Relaxed surfaces of MnCo5Al4 (R-3m)

Miller indices refer to the conventional cell with roughly a = 4.0 Å, c = 24.6 Å. A slab's termination, or an adsorbate's site, needn't be the most stable one. Unless it was free, the lattice is the bulk crystal's, which may come from another functional.

A (11-20) slab (40 Al, 50 Co and 10 Mn atoms), relaxed in RPBE:
100
Lattice="7.0477 0 0 -2.3492 16.641 0 0 0 22.418" pbc="T T F"
Mn 3.524 0 7.104
Al 1.208 1.654 7.071
Al 5.883 3.331 7.065
Al 3.514 4.989 7.065
Al 1.141 6.666 7.071
Mn -1.175 8.321 7.104
Al 3.558 9.975 7.071
Al 1.184 11.652 7.065
Al -1.184 13.31 7.065
Al 3.49 14.987 7.071
Co 5.891 0.848 7.204
Co 3.541 2.51 7.224
Co 1.175 4.16 7.214
Co 5.856 5.811 7.224
Co 3.506 7.472 7.204
Co 1.192 9.169 7.204
Co -1.158 10.83 7.224
Co 3.524 12.481 7.214
Co 1.158 14.131 7.224
Co -1.192 15.793 7.204
Mn 0 0 9.143
Mn 2.349 8.321 9.143
Co 2.344 0.841 9.174
Al 4.703 1.639 9.181
Co 0.001 2.493 9.184
Al 2.349 3.333 9.175
Co 4.698 4.16 9.188
Al 0.001 4.988 9.175
Co 2.348 5.828 9.184
Al 4.694 6.682 9.181
Co 0.005 7.48 9.174
Co 4.694 9.161 9.174
Al 0.004 9.959 9.181
Co 2.35 10.813 9.184
Al 4.698 11.653 9.175
Co 0 12.481 9.188
Al 2.35 13.308 9.175
Co 4.697 14.148 9.184
Al -0.004 15.002 9.181
Co 2.354 15.8 9.174
Mn 3.524 0 11.209
Co 5.88 0.848 11.209
Al 1.176 1.626 11.209
Co 3.522 2.504 11.209
Al 5.875 3.328 11.209
Co 1.175 4.16 11.209
Al 3.522 4.993 11.209
Co 5.875 5.816 11.209
Al 1.174 6.694 11.209
Co 3.517 7.472 11.209
Mn -1.175 8.321 11.209
Co 1.181 9.169 11.209
Al 3.525 9.947 11.209
Co -1.176 10.825 11.209
Al 1.176 11.648 11.209
Co 3.524 12.481 11.209
Al -1.176 13.314 11.209
Co 1.176 14.137 11.209
Al 3.523 15.015 11.209
Co -1.181 15.793 11.209
Co 2.344 0.841 13.244
Al 4.703 1.639 13.237
Co 0.001 2.493 13.234
Al 2.349 3.333 13.243
Co 4.698 4.16 13.23
Al 0.001 4.988 13.243
Co 2.348 5.828 13.234
Al 4.694 6.682 13.237
Co 0.005 7.48 13.244
Co 4.694 9.161 13.244
Al 0.004 9.959 13.237
Co 2.35 10.813 13.234
Al 4.698 11.653 13.243
Co 0 12.481 13.23
Al 2.35 13.308 13.243
Co 4.697 14.148 13.234
Al -0.004 15.002 13.237
Co 2.354 15.8 13.244
Mn 0 0 13.275
Mn 2.349 8.321 13.275
Co 5.891 0.848 15.214
Co 3.541 2.51 15.194
Co 1.175 4.16 15.204
Co 5.856 5.811 15.194
Co 3.506 7.472 15.214
Co 1.192 9.169 15.214
Co -1.158 10.83 15.194
Co 3.524 12.481 15.204
Co 1.158 14.131 15.194
Co -1.192 15.793 15.214
Mn 3.524 0 15.314
Al 1.208 1.654 15.347
Al 1.141 6.666 15.347
Mn -1.175 8.321 15.314
Al 3.558 9.975 15.347
Al 3.49 14.987 15.347
Al 5.883 3.331 15.353
Al 3.514 4.989 15.353
Al 1.184 11.652 15.353
Al -1.184 13.31 15.353

A (11-20) slab with H added as an adsorbate (40 Al, 50 Co, 1 H and 10 Mn atoms, net moment 0.1 μB), relaxed in RPBE with the first 60 atoms held:
101
Lattice="7.0477 0 0 -2.3492 16.641 0 0 0 22.418" pbc="T T F"
Al 1.208 1.654 5.821
Al 5.883 3.331 5.815
Al 3.514 4.989 5.815
Al 1.141 6.666 5.821
Al 3.558 9.975 5.821
Al 1.184 11.652 5.815
Al -1.184 13.31 5.815
Al 3.49 14.987 5.821
Mn 3.524 0 5.854
Mn -1.175 8.321 5.854
Co 5.891 0.848 5.954
Co 3.541 2.51 5.974
Co 1.175 4.16 5.964
Co 5.856 5.811 5.974
Co 3.506 7.472 5.954
Co 1.192 9.169 5.954
Co -1.158 10.83 5.974
Co 3.524 12.481 5.964
Co 1.158 14.131 5.974
Co -1.192 15.793 5.954
Mn 0 0 7.893
Co 2.344 0.841 7.924
Al 4.703 1.639 7.931
Co 0.001 2.493 7.934
Al 2.349 3.333 7.925
Co 4.698 4.16 7.938
Al 0.001 4.988 7.925
Co 2.348 5.828 7.934
Al 4.694 6.682 7.931
Co 0.005 7.48 7.924
Mn 2.349 8.321 7.893
Co 4.694 9.161 7.924
Al 0.004 9.959 7.931
Co 2.35 10.813 7.934
Al 4.698 11.653 7.925
Co 0 12.481 7.938
Al 2.35 13.308 7.925
Co 4.697 14.148 7.934
Al -0.004 15.002 7.931
Co 2.354 15.8 7.924
Mn 3.524 0 9.959
Co 5.88 0.848 9.959
Al 1.176 1.626 9.959
Co 3.522 2.504 9.959
Al 5.875 3.328 9.959
Co 1.175 4.16 9.959
Al 3.522 4.993 9.959
Co 5.875 5.816 9.959
Al 1.174 6.694 9.959
Co 3.517 7.472 9.959
Mn -1.175 8.321 9.959
Co 1.181 9.169 9.959
Al 3.525 9.947 9.959
Co -1.176 10.825 9.959
Al 1.176 11.648 9.959
Co 3.524 12.481 9.959
Al -1.176 13.314 9.959
Co 1.176 14.137 9.959
Al 3.523 15.015 9.959
Co -1.181 15.793 9.959
Mn 7.038 0.01 12.028
Co 2.342 0.841 11.994
Al 4.705 1.643 11.977
Co 0.008 2.501 11.984
Al 2.365 3.328 12.001
Co 4.707 4.164 11.979
Al 0.013 4.994 11.993
Co 2.357 5.831 11.983
Al 4.702 6.685 11.983
Co 0.012 7.484 11.994
Mn 2.353 8.326 12.024
Co 4.697 9.167 11.993
Al 0.008 9.961 11.988
Co 2.353 10.816 11.981
Al 4.695 11.658 11.994
Co -0.005 12.479 11.976
Al 2.345 13.31 11.991
Co 4.689 14.154 11.982
Al -0.009 15.004 11.993
Co 2.349 15.801 11.989
Co 5.872 5.831 13.942
Co -1.159 10.837 13.946
Co 1.153 14.117 13.947
Co 5.858 0.889 13.982
Co 3.595 2.494 13.986
Co 1.211 4.16 13.959
Co 3.519 7.472 13.959
Co 1.201 9.169 13.966
Co 3.514 12.489 13.96
Co -1.222 15.8 13.961
Al 1.216 1.653 14.099
Al 5.923 3.369 14.085
Al 3.539 4.988 14.1
Al 1.157 6.669 14.096
Mn -1.165 8.332 14.062
Al 3.562 9.978 14.094
Al 1.181 11.645 14.099
Al -1.197 13.319 14.092
Al 3.468 15.009 14.106
Mn 1.154 16.61 14.085
H 4.504 1.38 14.935

A (11-20) slab with H added as an adsorbate (40 Al, 50 Co, 1 H and 10 Mn atoms, net moment 0.4 μB), relaxed in RPBE with the first 60 atoms held:
101
Lattice="7.0477 0 0 -2.3492 16.641 0 0 0 22.418" pbc="T T F"
Al 1.208 1.654 5.821
Al 5.883 3.331 5.815
Al 3.514 4.989 5.815
Al 1.141 6.666 5.821
Al 3.558 9.975 5.821
Al 1.184 11.652 5.815
Al -1.184 13.31 5.815
Al 3.49 14.987 5.821
Mn 3.524 0 5.854
Mn -1.175 8.321 5.854
Co 5.891 0.848 5.954
Co 3.541 2.51 5.974
Co 1.175 4.16 5.964
Co 5.856 5.811 5.974
Co 3.506 7.472 5.954
Co 1.192 9.169 5.954
Co -1.158 10.83 5.974
Co 3.524 12.481 5.964
Co 1.158 14.131 5.974
Co -1.192 15.793 5.954
Mn 0 0 7.893
Co 2.344 0.841 7.924
Al 4.703 1.639 7.931
Co 0.001 2.493 7.934
Al 2.349 3.333 7.925
Co 4.698 4.16 7.938
Al 0.001 4.988 7.925
Co 2.348 5.828 7.934
Al 4.694 6.682 7.931
Co 0.005 7.48 7.924
Mn 2.349 8.321 7.893
Co 4.694 9.161 7.924
Al 0.004 9.959 7.931
Co 2.35 10.813 7.934
Al 4.698 11.653 7.925
Co 0 12.481 7.938
Al 2.35 13.308 7.925
Co 4.697 14.148 7.934
Al -0.004 15.002 7.931
Co 2.354 15.8 7.924
Mn 3.524 0 9.959
Co 5.88 0.848 9.959
Al 1.176 1.626 9.959
Co 3.522 2.504 9.959
Al 5.875 3.328 9.959
Co 1.175 4.16 9.959
Al 3.522 4.993 9.959
Co 5.875 5.816 9.959
Al 1.174 6.694 9.959
Co 3.517 7.472 9.959
Mn -1.175 8.321 9.959
Co 1.181 9.169 9.959
Al 3.525 9.947 9.959
Co -1.176 10.825 9.959
Al 1.176 11.648 9.959
Co 3.524 12.481 9.959
Al -1.176 13.314 9.959
Co 1.176 14.137 9.959
Al 3.523 15.015 9.959
Co -1.181 15.793 9.959
Co 2.338 0.843 11.995
Al 4.691 1.648 11.996
Co -0.002 2.493 11.986
Al 2.348 3.332 11.978
Co 4.698 4.165 11.983
Al 0.011 4.984 11.998
Co 2.355 5.824 11.985
Al 4.704 6.688 11.983
Co 0.014 7.478 11.995
Mn 2.353 8.323 12.019
Co 4.697 9.164 11.994
Al 0.009 9.958 11.985
Co 2.353 10.815 11.982
Al 4.699 11.653 11.993
Co 0 12.479 11.978
Al 2.349 13.308 11.99
Co 4.696 14.147 11.984
Al -0.006 15.001 11.985
Co 2.35 15.802 11.993
Mn 4.689 16.638 12.026
Co 5.882 5.808 13.942
Co -1.151 10.826 13.942
Co 1.156 14.126 13.944
Co 5.863 0.858 13.968
Co 3.484 2.545 13.979
Co 1.217 4.124 13.989
Co 3.512 7.486 13.952
Co 1.203 9.165 13.961
Co 3.52 12.482 13.954
Co -1.197 15.773 13.965
Al 1.174 1.615 14.075
Al 5.878 3.335 14.108
Al 3.547 5.032 14.08
Al 1.159 6.663 14.101
Mn -1.162 8.319 14.067
Al 3.564 9.98 14.098
Al 1.186 11.647 14.102
Al -1.187 13.299 14.101
Al 3.484 14.988 14.095
Mn 1.161 16.634 14.069
H 2.491 3.541 14.953

A (11-20) slab with S added as an adsorbate (40 Al, 50 Co, 10 Mn and 1 S atoms, net moment 2.2 μB), relaxed in RPBE with the first 60 atoms held:
101
Lattice="7.0477 0 0 -2.3492 16.641 0 0 0 22.418" pbc="T T F"
Al 1.208 1.654 5.821
Al 5.883 3.331 5.815
Al 3.514 4.989 5.815
Al 1.141 6.666 5.821
Al 3.558 9.975 5.821
Al 1.184 11.652 5.815
Al -1.184 13.31 5.815
Al 3.49 14.987 5.821
Mn 3.524 0 5.854
Mn -1.175 8.321 5.854
Co 5.891 0.848 5.954
Co 3.541 2.51 5.974
Co 1.175 4.16 5.964
Co 5.856 5.811 5.974
Co 3.506 7.472 5.954
Co 1.192 9.169 5.954
Co -1.158 10.83 5.974
Co 3.524 12.481 5.964
Co 1.158 14.131 5.974
Co -1.192 15.793 5.954
Mn 0 0 7.893
Co 2.344 0.841 7.924
Al 4.703 1.639 7.931
Co 0.001 2.493 7.934
Al 2.349 3.333 7.925
Co 4.698 4.16 7.938
Al 0.001 4.988 7.925
Co 2.348 5.828 7.934
Al 4.694 6.682 7.931
Co 0.005 7.48 7.924
Mn 2.349 8.321 7.893
Co 4.694 9.161 7.924
Al 0.004 9.959 7.931
Co 2.35 10.813 7.934
Al 4.698 11.653 7.925
Co 0 12.481 7.938
Al 2.35 13.308 7.925
Co 4.697 14.148 7.934
Al -0.004 15.002 7.931
Co 2.354 15.8 7.924
Mn 3.524 0 9.959
Co 5.88 0.848 9.959
Al 1.176 1.626 9.959
Co 3.522 2.504 9.959
Al 5.875 3.328 9.959
Co 1.175 4.16 9.959
Al 3.522 4.993 9.959
Co 5.875 5.816 9.959
Al 1.174 6.694 9.959
Co 3.517 7.472 9.959
Mn -1.175 8.321 9.959
Co 1.181 9.169 9.959
Al 3.525 9.947 9.959
Co -1.176 10.825 9.959
Al 1.176 11.648 9.959
Co 3.524 12.481 9.959
Al -1.176 13.314 9.959
Co 1.176 14.137 9.959
Al 3.523 15.015 9.959
Co -1.181 15.793 9.959
Mn 0.005 0 12.025
Co 2.345 0.844 11.994
Al 4.704 1.639 11.987
Co 0.001 2.494 11.982
Al 2.344 3.334 11.993
Co 4.694 4.157 11.978
Al -0.005 4.989 11.99
Co 2.341 5.828 11.98
Al 4.69 6.682 11.987
Co -0.001 7.487 12.007
Mn 2.352 8.32 12.017
Co 4.706 9.164 12.016
Al 0.011 9.962 11.982
Co 2.356 10.813 11.985
Al 4.701 11.655 11.992
Co -0.002 12.479 11.981
Al 2.356 13.314 11.99
Co 4.701 14.149 11.981
Al -0.003 15.005 11.986
Co 2.357 15.803 11.994
Co 3.537 2.513 13.945
Co 5.845 5.812 13.943
Co 1.168 14.154 13.94
Co 5.896 0.85 13.965
Co 1.161 4.167 13.956
Co 3.496 7.475 13.966
Co 1.16 9.215 14
Co -1.101 10.823 13.996
Co 3.553 12.488 13.962
Co -1.185 15.796 13.969
Mn 3.53 0.009 14.066
Al 1.208 1.66 14.097
Al 5.878 3.326 14.101
Al 3.5 4.991 14.093
Al 1.129 6.675 14.089
Mn 5.828 8.24 14.117
Al 3.552 9.978 14.09
Al 1.23 11.7 14.078
Al -1.157 13.31 14.107
Al 3.502 14.996 14.092
S -0.284 9.603 15.623
